Relaxed structures from a DFT study of Si at the Σ3 (111)[1-10] symmetric tilt grain boundary in fcc Al

They can include metastable forms and reference structures, such as a clean host or a free molecule. Learned potentials proposed many of the starting structures, and made any amorphous part.

A periodic cell (143 Al and 1 Si atoms), relaxed in r2SCAN with the first 12 atoms held:
144
Lattice="8.4739 4.8924 0 -8.4739 4.8924 0 0 0 27.7267" pbc="T T T"
Al -2.119 1.224 0
Al 0.706 1.223 0
Al -6.356 3.67 0
Al -3.531 3.669 0
Al -0.706 3.669 0
Al 2.118 3.669 0
Al 4.943 3.669 0
Al -4.943 6.116 0
Al -2.118 6.116 0
Al 0.706 6.116 0
Al 3.531 6.116 0
Al -0.706 8.562 0
Al -0.704 0.409 2.326
Al -4.94 2.854 2.325
Al -2.115 2.855 2.327
Al 0.708 2.856 2.326
Al 3.533 2.857 2.327
Al -6.353 5.302 2.327
Al -3.527 5.301 2.326
Al -0.703 5.302 2.326
Al 2.121 5.302 2.326
Al 4.946 5.302 2.326
Al -2.116 7.748 2.326
Al 0.709 7.748 2.326
Al -3.521 2.043 4.63
Al -0.698 2.043 4.629
Al 2.127 2.044 4.63
Al -7.76 4.489 4.63
Al -4.934 4.489 4.63
Al -2.109 4.489 4.63
Al 0.715 4.49 4.63
Al 3.54 4.49 4.63
Al 6.364 4.489 4.629
Al -3.522 6.936 4.629
Al -0.698 6.936 4.629
Al 2.127 6.936 4.629
Al -2.11 1.229 6.941
Al 0.715 1.228 6.941
Al -6.346 3.674 6.941
Al -3.522 3.674 6.942
Al -0.697 3.673 6.941
Al 2.127 3.674 6.942
Al 4.952 3.675 6.941
Al -4.935 6.12 6.939
Al -2.109 6.12 6.941
Al 0.716 6.12 6.941
Al 3.539 6.121 6.941
Al -0.697 8.566 6.942
Al -0.698 0.413 9.252
Al -4.935 2.86 9.256
Al -2.111 2.858 9.252
Al 0.716 2.857 9.256
Al 3.538 2.857 9.251
Al -6.345 5.306 9.251
Al -3.524 5.304 9.251
Al -0.698 5.303 9.252
Al 2.127 5.304 9.252
Al 4.95 5.305 9.252
Al -2.113 7.749 9.256
Al 0.715 7.75 9.252
Al -3.517 2.045 11.552
Al -0.694 2.048 11.552
Al 2.138 2.045 11.562
Al -7.75 4.495 11.553
Al -4.928 4.498 11.562
Al -2.108 4.494 11.551
Al 0.719 4.493 11.552
Al 3.544 4.489 11.551
Al 6.372 4.493 11.552
Al -3.524 6.934 11.562
Al -0.691 6.94 11.552
Al 2.132 6.936 11.552
Al -2.101 1.233 13.87
Al 0.738 1.234 13.87
Al -6.33 3.692 13.87
Al -3.523 3.694 13.871
Al -0.689 3.679 13.871
Al 2.144 3.664 13.871
Al 4.952 3.664 13.872
Si -4.925 6.126 13.875
Al -2.118 6.126 13.872
Al 0.724 6.125 13.87
Al 3.548 6.125 13.871
Al -0.689 8.572 13.871
Al -3.516 2.046 16.186
Al -0.693 2.049 16.186
Al 2.14 2.046 16.177
Al -7.749 4.496 16.186
Al -4.926 4.5 16.177
Al -2.107 4.496 16.187
Al 0.72 4.494 16.186
Al 3.546 4.49 16.187
Al 6.373 4.494 16.186
Al -3.52 6.938 16.177
Al -0.689 6.941 16.186
Al 2.134 6.938 16.186
Al -0.695 0.416 18.486
Al -4.931 2.862 18.482
Al -2.108 2.861 18.485
Al 0.719 2.861 18.482
Al 3.542 2.86 18.486
Al -6.341 5.309 18.486
Al -3.52 5.307 18.486
Al -0.695 5.307 18.484
Al 2.13 5.306 18.485
Al 4.954 5.307 18.484
Al -2.109 7.752 18.481
Al 0.719 7.752 18.486
Al -2.11 1.229 20.794
Al 0.715 1.229 20.793
Al -6.347 3.674 20.793
Al -3.522 3.675 20.793
Al -0.697 3.674 20.794
Al 2.127 3.675 20.793
Al 4.951 3.675 20.793
Al -4.934 6.121 20.796
Al -2.11 6.12 20.793
Al 0.715 6.12 20.794
Al 3.539 6.122 20.794
Al -0.697 8.567 20.793
Al -3.525 2.042 23.103
Al -0.701 2.041 23.102
Al 2.124 2.042 23.102
Al -7.762 4.488 23.102
Al -4.938 4.488 23.102
Al -2.112 4.488 23.102
Al 0.712 4.489 23.103
Al 3.536 4.489 23.102
Al 6.361 4.488 23.102
Al -3.525 6.935 23.102
Al -0.701 6.934 23.102
Al 2.123 6.935 23.103
Al -0.705 0.409 25.404
Al -4.942 2.855 25.404
Al -2.117 2.855 25.404
Al 0.707 2.856 25.404
Al 3.532 2.856 25.404
Al -6.354 5.301 25.403
Al -3.528 5.3 25.404
Al -0.705 5.301 25.404
Al 2.12 5.301 25.404
Al 4.944 5.301 25.404
Al -2.117 7.748 25.404
Al 0.707 7.747 25.404

A periodic cell (143 Al and 1 Si atoms), relaxed in r2SCAN with the first 12 atoms held:
144
Lattice="8.4739 4.8924 0 -8.4739 4.8924 0 0 0 27.7267" pbc="T T T"
Al -2.119 1.224 0
Al 0.706 1.223 0
Al -6.356 3.67 0
Al -3.531 3.669 0
Al -0.706 3.669 0
Al 2.118 3.669 0
Al 4.943 3.669 0
Al -4.943 6.116 0
Al -2.118 6.116 0
Al 0.706 6.116 0
Al 3.531 6.116 0
Al -0.706 8.562 0
Al -0.704 0.41 2.327
Al -4.941 2.856 2.328
Al -2.115 2.856 2.327
Al 0.709 2.855 2.328
Al 3.533 2.856 2.327
Al -6.353 5.302 2.327
Al -3.528 5.302 2.327
Al -0.703 5.301 2.327
Al 2.121 5.302 2.327
Al 4.946 5.302 2.327
Al -2.116 7.748 2.326
Al 0.709 7.748 2.327
Al -3.522 2.044 4.63
Al -0.697 2.045 4.631
Al 2.128 2.044 4.631
Al -7.759 4.49 4.631
Al -4.934 4.491 4.631
Al -2.109 4.49 4.631
Al 0.715 4.49 4.63
Al 3.54 4.491 4.631
Al 6.364 4.491 4.631
Al -3.522 6.936 4.63
Al -0.697 6.936 4.631
Al 2.128 6.936 4.631
Al -2.108 1.229 6.942
Al 0.717 1.23 6.942
Al -6.344 3.676 6.942
Al -3.521 3.675 6.944
Al -0.697 3.676 6.941
Al 2.128 3.676 6.944
Al 4.952 3.674 6.943
Al -4.931 6.123 6.942
Al -2.11 6.121 6.943
Al 0.716 6.122 6.942
Al 3.54 6.12 6.941
Al -0.698 8.567 6.946
Al -0.699 5.309 9.249
Al 4.954 5.303 9.249
Al -0.694 0.413 9.251
Al -4.932 2.861 9.25
Al -2.108 2.862 9.251
Al 0.717 2.86 9.25
Al 3.548 2.858 9.256
Al -6.341 5.309 9.252
Al -3.518 5.314 9.256
Al 2.13 5.306 9.251
Al -2.116 7.748 9.256
Al 0.716 7.755 9.251
Al -3.512 2.05 11.547
Al -0.689 2.049 11.547
Al 2.149 2.048 11.545
Al -7.75 4.495 11.546
Al -4.92 4.507 11.545
Al -2.107 4.509 11.546
Al 0.725 4.496 11.547
Al 3.557 4.483 11.546
Al 6.367 4.484 11.547
Si -3.513 6.942 11.505
Al -0.701 6.942 11.547
Al 2.136 6.941 11.547
Al 4.964 3.669 13.848
Al -4.908 6.136 13.847
Al -2.109 6.134 13.848
Al -2.098 1.236 13.865
Al 0.727 1.235 13.864
Al -6.335 3.683 13.864
Al -3.51 3.688 13.863
Al -0.685 3.684 13.865
Al 2.145 3.679 13.863
Al 0.727 6.127 13.865
Al 3.554 6.128 13.865
Al -0.69 8.572 13.862
Al 2.139 2.048 16.18
Al -3.512 2.052 16.186
Al -0.689 2.05 16.184
Al -7.752 4.494 16.185
Al -4.925 4.498 16.18
Al -2.099 4.498 16.181
Al 0.727 4.495 16.186
Al 3.552 4.495 16.181
Al 6.371 4.496 16.181
Al -3.512 6.942 16.175
Al -0.689 6.939 16.181
Al 2.137 6.941 16.184
Al -0.694 0.417 18.485
Al -4.929 2.863 18.485
Al -2.104 2.864 18.486
Al 0.721 2.862 18.485
Al 3.546 2.862 18.484
Al -6.343 5.308 18.482
Al -3.517 5.31 18.484
Al -0.691 5.307 18.484
Al 2.134 5.308 18.486
Al 4.956 5.31 18.484
Al -2.106 7.754 18.484
Al 0.719 7.753 18.485
Al -2.109 1.23 20.794
Al 0.715 1.229 20.794
Al -6.346 3.675 20.794
Al -3.521 3.675 20.794
Al -0.696 3.675 20.793
Al 2.128 3.676 20.794
Al 4.953 3.676 20.793
Al -4.934 6.121 20.793
Al -2.108 6.122 20.793
Al 0.717 6.121 20.794
Al 3.54 6.122 20.793
Al -0.696 8.569 20.794
Al -3.525 2.042 23.102
Al -0.7 2.043 23.102
Al 2.125 2.042 23.103
Al -7.761 4.489 23.104
Al -4.937 4.489 23.103
Al -2.113 4.489 23.103
Al 0.712 4.489 23.102
Al 3.537 4.488 23.103
Al 6.362 4.489 23.102
Al -3.526 6.934 23.101
Al -0.7 6.935 23.102
Al 2.125 6.935 23.102
Al -0.705 0.41 25.404
Al -4.942 2.855 25.404
Al -2.117 2.855 25.404
Al 0.707 2.855 25.404
Al 3.532 2.856 25.403
Al -6.354 5.301 25.404
Al -3.529 5.301 25.403
Al -0.705 5.302 25.404
Al 2.12 5.301 25.404
Al 4.945 5.301 25.404
Al -2.116 7.748 25.404
Al 0.708 7.747 25.404

A periodic cell (144 Al and 1 Si atoms), relaxed in r2SCAN with the first 12 atoms held:
145
Lattice="8.4739 4.8924 0 -8.4739 4.8924 0 0 0 27.7267" pbc="T T T"
Al -2.119 1.224 0
Al 0.706 1.223 0
Al -6.356 3.67 0
Al -3.531 3.669 0
Al -0.706 3.669 0
Al 2.118 3.669 0
Al 4.943 3.669 0
Al -4.943 6.116 0
Al -2.118 6.116 0
Al 0.706 6.116 0
Al 3.531 6.116 0
Al -0.706 8.562 0
Al -0.695 0.417 2.302
Al -4.932 2.863 2.302
Al -2.109 2.863 2.305
Al 0.716 2.862 2.303
Al 3.542 2.863 2.304
Al -6.346 5.31 2.304
Al -3.52 5.31 2.301
Al -0.697 5.31 2.303
Al 2.131 5.312 2.3
Al 4.953 5.31 2.303
Al -2.107 7.755 2.303
Al 0.717 7.756 2.304
Al -3.512 2.057 4.586
Al -0.684 2.056 4.583
Al 2.139 2.057 4.587
Al -7.749 4.504 4.585
Al -4.923 4.504 4.582
Al -2.097 4.505 4.584
Al 0.732 4.506 4.579
Al 3.551 4.504 4.583
Al 6.376 4.503 4.582
Al -3.51 6.948 4.585
Al -0.686 6.95 4.586
Al 2.14 6.949 4.583
Al -2.088 1.246 6.87
Al 0.733 1.246 6.88
Al -6.333 3.695 6.867
Al -3.504 3.7 6.868
Al -0.667 3.703 6.858
Al 2.148 3.693 6.877
Al 4.971 3.689 6.872
Al -4.916 6.137 6.878
Al -2.093 6.143 6.882
Al 0.734 6.143 6.874
Al 3.558 6.138 6.877
Al -0.686 8.589 6.877
Al -4.917 2.892 9.147
Al -2.046 2.911 9.116
Al -0.681 0.439 9.18
Al 0.743 2.883 9.171
Al 3.563 2.874 9.165
Al -6.328 5.313 9.167
Al -3.502 5.332 9.182
Al -0.676 5.343 9.171
Al 2.143 5.328 9.17
Al 4.978 5.32 9.153
Al -2.097 7.779 9.186
Al 0.718 7.786 9.155
Al -3.372 2.134 11.299
Al 2.16 2.014 11.425
Al 3.566 4.497 11.435
Al 2.106 6.987 11.409
Al -0.638 2.083 11.482
Al -7.745 4.516 11.482
Al -4.897 4.5 11.487
Al -2.062 4.548 11.478
Al 0.734 4.533 11.475
Al 6.381 4.526 11.502
Al -3.502 6.971 11.503
Al -0.691 6.984 11.474
Al 3.771 6.394 13.378
Al 2.059 3.526 13.657
Al 0.715 1.216 13.834
Al -2.053 1.271 13.822
Al -6.335 3.712 13.824
Al -0.687 3.71 13.828
Al -3.456 3.773 13.84
Al -4.918 6.14 13.826
Al -2.085 6.177 13.81
Al 0.7 6.182 13.789
Al -0.699 8.59 13.824
Al 4.894 3.755 13.878
Si 2.704 5.337 15.184
Al -3.438 6.751 16.141
Al 4.865 6.853 16.149
Al 2.15 2.041 16.205
Al -0.719 2.058 16.187
Al -2.121 4.409 16.198
Al -4.927 4.487 16.182
Al 6.473 4.504 16.164
Al -7.786 4.605 16.179
Al -0.724 6.931 16.193
Al 0.614 4.46 16.252
Al 1.96 7.237 16.411
Al 3.963 4.101 16.679
Al -0.707 0.416 18.534
Al -4.932 2.849 18.549
Al 0.705 2.838 18.526
Al -2.11 2.853 18.503
Al -6.373 5.252 18.515
Al -3.533 5.26 18.531
Al -0.722 5.309 18.531
Al -2.176 7.753 18.496
Al 2.133 5.285 18.551
Al 0.623 7.756 18.609
Al 3.477 2.704 18.723
Al 5.005 5.369 18.653
Al 0.709 1.214 20.839
Al -3.528 3.65 20.845
Al -0.711 3.664 20.829
Al -2.127 6.109 20.833
Al 0.695 6.103 20.84
Al 2.106 8.547 20.846
Al -2.097 1.23 20.879
Al 2.097 3.661 20.869
Al 4.941 3.655 20.869
Al -4.943 6.053 20.903
Al 3.52 6.111 20.858
Al -0.733 8.563 20.855
Al -0.703 2.035 23.147
Al 2.112 2.025 23.149
Al -2.123 4.478 23.136
Al 0.695 4.478 23.141
Al 3.524 4.478 23.141
Al -3.532 6.919 23.149
Al -0.715 6.924 23.137
Al 2.11 6.921 23.139
Al 4.941 6.923 23.148
Al 0.7 9.37 23.138
Al -4.947 4.462 23.157
Al 6.351 4.479 23.152
Al -2.122 2.848 25.425
Al 3.526 2.846 25.426
Al 0.703 2.851 25.427
Al -6.359 5.292 25.427
Al -3.535 5.292 25.426
Al -0.71 5.294 25.424
Al 2.111 5.293 25.424
Al 4.938 5.293 25.427
Al 7.764 5.294 25.425
Al -2.122 7.74 25.427
Al 0.7 7.74 25.423
Al 3.524 7.737 25.43

A slab (143 Al and 1 Si atoms), relaxed in r2SCAN with the first 12 atoms held:
144
Lattice="8.4739 4.8924 0 -8.4739 4.8924 0 0 0 38.86" pbc="T T F"
Al -2.118 1.223 20.611
Al 0.707 1.223 20.611
Al -6.355 3.669 20.611
Al -3.53 3.669 20.611
Al -0.706 3.669 20.611
Al 2.119 3.669 20.611
Al 4.944 3.669 20.611
Al -4.943 6.115 20.611
Al -2.118 6.115 20.611
Al 0.707 6.115 20.611
Al 3.531 6.115 20.611
Al -0.706 8.561 20.611
Al -2.108 1.228 6.7
Al 0.735 1.233 6.704
Al -6.333 3.688 6.704
Al -3.535 3.689 6.704
Al -0.708 3.68 6.687
Al 2.133 3.656 6.704
Al 4.948 3.655 6.703
Al -2.128 6.126 6.703
Al 0.715 6.121 6.7
Al 3.539 6.108 6.687
Al -0.687 8.573 6.688
Si -4.931 6.121 6.835
Al -3.522 2.041 9.026
Al -0.697 2.044 9.027
Al 2.124 2.044 9.03
Al -7.756 4.491 9.037
Al -4.935 4.486 9.03
Al -2.111 4.492 9.037
Al 0.713 4.49 9.026
Al 3.541 4.487 9.037
Al 6.366 4.49 9.026
Al -3.519 6.937 9.031
Al -0.696 6.936 9.026
Al 2.128 6.935 9.027
Al -0.702 0.411 11.342
Al -4.94 2.855 11.344
Al -2.117 2.856 11.341
Al 0.709 2.856 11.344
Al 3.534 2.852 11.342
Al -6.348 5.304 11.341
Al -3.53 5.303 11.342
Al -0.703 5.304 11.34
Al 2.121 5.3 11.341
Al 4.949 5.3 11.34
Al -2.114 7.749 11.345
Al 0.712 7.748 11.342
Al -2.113 1.226 13.668
Al 0.711 1.224 13.665
Al -6.351 3.672 13.665
Al -3.524 3.672 13.663
Al -0.701 3.671 13.665
Al 2.125 3.673 13.663
Al 4.947 3.672 13.666
Al -4.938 6.118 13.668
Al -2.113 6.117 13.666
Al 0.712 6.118 13.669
Al 3.535 6.118 13.665
Al -0.702 8.563 13.661
Al -3.524 2.043 15.982
Al -0.699 2.042 15.982
Al 2.125 2.043 15.984
Al -7.762 4.488 15.984
Al -4.936 4.487 15.984
Al -2.112 4.487 15.982
Al 0.714 4.487 15.982
Al 3.537 4.488 15.982
Al 6.362 4.487 15.982
Al -3.524 6.934 15.983
Al -0.701 6.934 15.982
Al 2.125 6.934 15.982
Al -2.12 2.853 18.288
Al 0.705 2.853 18.289
Al 3.53 2.853 18.287
Al -6.357 5.299 18.286
Al -3.532 5.299 18.287
Al -0.708 5.299 18.286
Al 2.118 5.299 18.288
Al 4.942 5.299 18.286
Al 7.766 5.298 18.287
Al -2.12 7.745 18.287
Al 0.704 7.745 18.287
Al 3.53 7.745 18.289
Al -0.701 0.409 22.939
Al -4.938 2.856 22.94
Al -2.114 2.856 22.94
Al 0.711 2.856 22.94
Al 3.535 2.856 22.94
Al -6.351 5.302 22.94
Al -3.526 5.302 22.94
Al -0.702 5.302 22.94
Al 2.123 5.302 22.94
Al 4.947 5.302 22.94
Al -2.114 7.748 22.939
Al 0.711 7.749 22.94
Al -3.529 2.039 25.247
Al -0.704 2.039 25.247
Al 2.12 2.039 25.247
Al -7.766 4.485 25.247
Al -4.941 4.485 25.247
Al -2.117 4.485 25.247
Al 0.708 4.485 25.247
Al 3.532 4.485 25.247
Al 6.357 4.485 25.247
Al -3.529 6.931 25.247
Al -0.705 6.931 25.247
Al 2.12 6.931 25.247
Al -2.116 1.224 27.571
Al 0.709 1.224 27.57
Al -6.353 3.67 27.57
Al -3.529 3.67 27.57
Al -0.704 3.67 27.57
Al 2.121 3.669 27.57
Al 4.946 3.669 27.57
Al -4.94 6.116 27.571
Al -2.116 6.116 27.57
Al 0.709 6.116 27.571
Al 3.533 6.116 27.57
Al -0.704 8.562 27.571
Al -0.7 0.41 29.881
Al -4.938 2.856 29.881
Al -2.113 2.856 29.881
Al 0.712 2.856 29.881
Al 3.536 2.856 29.882
Al -6.35 5.302 29.882
Al -3.526 5.302 29.882
Al -0.701 5.302 29.881
Al 2.124 5.302 29.881
Al 4.948 5.302 29.881
Al -2.113 7.748 29.881
Al 0.712 7.748 29.881
Al -3.523 2.041 32.216
Al -0.699 2.042 32.216
Al 2.126 2.041 32.218
Al -7.76 4.488 32.217
Al -4.936 4.488 32.218
Al -2.111 4.489 32.217
Al 0.713 4.488 32.216
Al 3.539 4.487 32.217
Al 6.363 4.488 32.216
Al -3.524 6.934 32.218
Al -0.699 6.934 32.216
Al 2.126 6.934 32.216

A slab (144 Al and 1 Si atoms), relaxed in r2SCAN with the first 12 atoms held:
145
Lattice="8.4739 4.8924 0 -8.4739 4.8924 0 0 0 38.86" pbc="T T F"
Al -2.118 1.223 20.611
Al 0.707 1.223 20.611
Al -6.355 3.669 20.611
Al -3.53 3.669 20.611
Al -0.706 3.669 20.611
Al 2.119 3.669 20.611
Al 4.944 3.669 20.611
Al -4.943 6.115 20.611
Al -2.118 6.115 20.611
Al 0.707 6.115 20.611
Al 3.531 6.115 20.611
Al -0.706 8.561 20.611
Al -2.117 1.225 6.689
Al 0.709 1.225 6.694
Al -6.353 3.672 6.694
Al -3.527 3.672 6.691
Al -0.703 3.672 6.689
Al 2.122 3.672 6.692
Al 4.946 3.672 6.69
Al -4.94 6.118 6.694
Al -2.115 6.117 6.69
Al 0.709 6.117 6.689
Al 3.534 6.117 6.689
Al -0.704 8.564 6.693
Al -3.528 2.04 9.026
Al -0.704 2.041 9.027
Al 2.122 2.041 9.029
Al -7.765 4.487 9.03
Al -4.94 4.487 9.029
Al -2.115 4.487 9.027
Al 0.709 4.487 9.027
Al 3.534 4.487 9.027
Al 6.358 4.487 9.028
Al -3.527 6.934 9.028
Al -0.704 6.932 9.028
Al 2.121 6.932 9.027
Al -2.119 2.853 11.339
Al 0.705 2.854 11.339
Al 3.531 2.854 11.34
Al -6.357 5.299 11.34
Al -3.531 5.3 11.34
Al -0.707 5.3 11.34
Al 2.117 5.3 11.339
Al 4.943 5.299 11.34
Al 7.766 5.3 11.34
Al -2.119 7.746 11.34
Al 0.705 7.745 11.34
Al 3.53 7.745 11.339
Al -2.117 1.224 13.664
Al 0.707 1.223 13.664
Al -6.354 3.67 13.664
Al -3.53 3.669 13.662
Al -0.706 3.67 13.663
Al 2.119 3.669 13.662
Al 4.946 3.67 13.665
Al -4.942 6.116 13.665
Al -2.116 6.117 13.665
Al 0.707 6.116 13.664
Al 3.532 6.115 13.663
Al -0.704 8.562 13.663
Al -3.526 2.041 15.982
Al -0.7 2.041 15.982
Al 2.124 2.042 15.983
Al -7.762 4.487 15.984
Al -4.937 4.487 15.983
Al -2.113 4.487 15.982
Al 0.711 4.487 15.982
Al 3.536 4.487 15.982
Al 6.361 4.487 15.982
Al -3.525 6.934 15.981
Al -0.701 6.933 15.982
Al 2.124 6.934 15.982
Al -2.12 2.853 18.286
Al 0.704 2.853 18.288
Al 3.53 2.853 18.287
Al -6.356 5.299 18.287
Al -3.531 5.299 18.287
Al -0.707 5.298 18.286
Al 2.117 5.298 18.286
Al 4.941 5.299 18.286
Al 7.765 5.298 18.288
Al -2.12 7.745 18.286
Al 0.704 7.743 18.288
Al 3.529 7.744 18.288
Al -0.703 0.409 22.939
Al -4.942 2.855 22.938
Al -2.117 2.855 22.941
Al 0.709 2.853 22.938
Al 3.535 2.854 22.938
Al -6.353 5.301 22.941
Al -3.528 5.302 22.938
Al -0.703 5.301 22.939
Al 2.121 5.3 22.941
Al 4.946 5.301 22.939
Al -2.115 7.748 22.942
Al 0.71 7.747 22.939
Al -3.527 2.039 25.245
Al -0.704 2.037 25.248
Al -2.117 4.482 25.243
Al 0.71 4.486 25.245
Al 3.53 4.485 25.243
Al 6.356 4.484 25.245
Al -3.532 6.929 25.248
Al -0.706 6.93 25.245
Al 2.12 6.932 25.248
Al 2.121 2.037 25.255
Al -7.766 4.485 25.256
Al -4.942 4.486 25.255
Al 0.709 1.223 27.581
Al -6.353 3.669 27.581
Al -3.532 3.671 27.568
Al -0.705 3.67 27.569
Al 2.121 3.665 27.568
Al 4.946 3.672 27.566
Al -4.939 6.116 27.578
Al -2.114 6.114 27.566
Al 0.706 6.113 27.568
Al 3.534 6.114 27.569
Al 6.355 6.114 27.568
Al -0.701 8.563 27.567
Al -0.7 0.409 29.89
Al 0.711 2.849 29.891
Al -4.943 2.858 29.891
Al -2.115 2.855 29.871
Al 3.535 2.852 29.891
Al -6.352 5.3 29.89
Al -3.529 5.302 29.891
Al -0.702 5.3 29.88
Al 2.122 5.3 29.871
Al 4.947 5.301 29.88
Al -2.114 7.747 29.867
Al 0.712 7.748 29.89
Al -0.754 2.071 32.199
Al 2.127 2.15 32.235
Al -4.841 4.433 32.236
Al -2.099 4.494 32.214
Al 0.699 4.492 32.214
Al 3.55 4.494 32.214
Al 6.347 4.495 32.212
Al -0.7 6.915 32.211
Al 2.124 6.869 32.199
Al 4.948 6.918 32.214
Al -3.471 6.964 32.194
Al 0.613 9.321 32.228
Si -6.362 5.296 33.98

A slab (144 Al and 1 Si atoms), relaxed in r2SCAN with the first 12 atoms held:
145
Lattice="8.4739 4.8924 0 -8.4739 4.8924 0 0 0 38.86" pbc="T T F"
Al -2.118 1.223 20.611
Al 0.707 1.223 20.611
Al -6.355 3.669 20.611
Al -3.53 3.669 20.611
Al -0.706 3.669 20.611
Al 2.119 3.669 20.611
Al 4.944 3.669 20.611
Al -4.943 6.115 20.611
Al -2.118 6.115 20.611
Al 0.707 6.115 20.611
Al 3.531 6.115 20.611
Al -0.706 8.561 20.611
Al -2.116 1.224 6.692
Al 0.71 1.224 6.693
Al -6.352 3.67 6.692
Al -3.528 3.67 6.69
Al -0.703 3.67 6.692
Al 2.122 3.67 6.692
Al 4.947 3.67 6.691
Al -4.939 6.117 6.692
Al -2.115 6.116 6.689
Al 0.709 6.116 6.69
Al 3.534 6.116 6.689
Al -0.703 8.562 6.692
Al -3.528 2.039 9.027
Al -0.703 2.039 9.028
Al 2.123 2.04 9.028
Al -7.764 4.485 9.028
Al -4.939 4.485 9.028
Al -2.116 4.486 9.027
Al 0.709 4.486 9.028
Al 3.534 4.486 9.028
Al 6.358 4.485 9.028
Al -3.527 6.931 9.028
Al -0.704 6.931 9.027
Al 2.122 6.931 9.027
Al -2.119 2.853 11.339
Al 0.705 2.852 11.339
Al 3.53 2.852 11.34
Al -6.357 5.299 11.339
Al -3.531 5.298 11.34
Al -0.707 5.3 11.339
Al 2.118 5.299 11.34
Al 4.942 5.298 11.34
Al 7.767 5.298 11.339
Al -2.12 7.745 11.34
Al 0.705 7.744 11.339
Al 3.531 7.744 11.339
Al -2.117 1.222 13.664
Al 0.707 1.223 13.666
Al -6.354 3.669 13.662
Al -3.53 3.669 13.663
Al -0.705 3.669 13.662
Al 2.12 3.669 13.664
Al 4.945 3.669 13.664
Al -4.942 6.115 13.664
Al -2.117 6.116 13.664
Al 0.707 6.114 13.663
Al 3.533 6.115 13.664
Al -0.705 8.562 13.664
Al -3.526 2.04 15.982
Al -0.701 2.04 15.982
Al 2.123 2.04 15.982
Al -7.763 4.487 15.983
Al -4.938 4.486 15.981
Al -2.113 4.486 15.981
Al 0.71 4.487 15.981
Al 3.536 4.487 15.982
Al 6.36 4.486 15.983
Al -3.526 6.933 15.982
Al -0.701 6.933 15.982
Al 2.123 6.933 15.981
Al -2.121 2.852 18.286
Al 0.704 2.852 18.286
Al 3.53 2.853 18.286
Al -6.357 5.298 18.286
Al -3.534 5.298 18.286
Al -0.708 5.297 18.287
Al 2.116 5.297 18.286
Al 4.941 5.298 18.286
Al 7.766 5.298 18.287
Al -2.12 7.743 18.286
Al 0.704 7.743 18.286
Al 3.528 7.745 18.287
Al -0.702 0.409 22.942
Al -4.94 2.856 22.938
Al -2.114 2.854 22.94
Al 0.711 2.854 22.942
Al 3.535 2.856 22.939
Al -6.352 5.303 22.942
Al -3.528 5.301 22.938
Al -0.702 5.3 22.938
Al 2.122 5.301 22.938
Al 4.948 5.301 22.939
Al -2.115 7.749 22.939
Al 0.71 7.749 22.94
Al -3.525 2.037 25.244
Al -4.94 4.485 25.245
Al -2.112 4.484 25.244
Al 0.709 4.486 25.246
Al 3.529 4.485 25.244
Al 6.358 4.486 25.248
Al -3.53 6.927 25.244
Al -0.704 6.935 25.244
Al 2.122 6.935 25.244
Al -0.701 2.037 25.254
Al 2.118 2.037 25.252
Al -7.766 4.489 25.254
Al -2.108 1.221 27.574
Al 0.712 1.225 27.588
Al -6.355 3.68 27.574
Al -3.521 3.667 27.565
Al -0.696 3.663 27.574
Al 2.118 3.665 27.573
Al 4.941 3.667 27.562
Al -4.946 6.115 27.573
Al -2.115 6.116 27.563
Al 0.71 6.124 27.565
Al 3.533 6.117 27.563
Al -0.702 8.57 27.574
Al -0.704 0.408 29.921
Al -2.103 2.849 29.879
Al -4.927 2.852 29.861
Al 0.711 2.859 29.92
Al 3.526 2.85 29.878
Al -6.348 5.3 29.92
Al -3.516 5.295 29.86
Al -0.699 5.314 29.861
Al 2.122 5.315 29.86
Al 4.939 5.294 29.859
Al -2.125 7.745 29.859
Al 0.71 7.76 29.879
Al -4.907 4.471 32.195
Al -2.118 4.507 32.196
Al 0.713 4.523 32.194
Al 3.544 4.508 32.195
Al 6.332 4.47 32.191
Al -3.504 6.929 32.195
Al -0.714 6.918 32.194
Al 2.139 6.919 32.196
Al 4.929 6.929 32.195
Al -0.779 2.087 32.281
Al 2.207 2.089 32.276
Al 0.712 9.288 32.28
Si 0.719 1.229 34.046
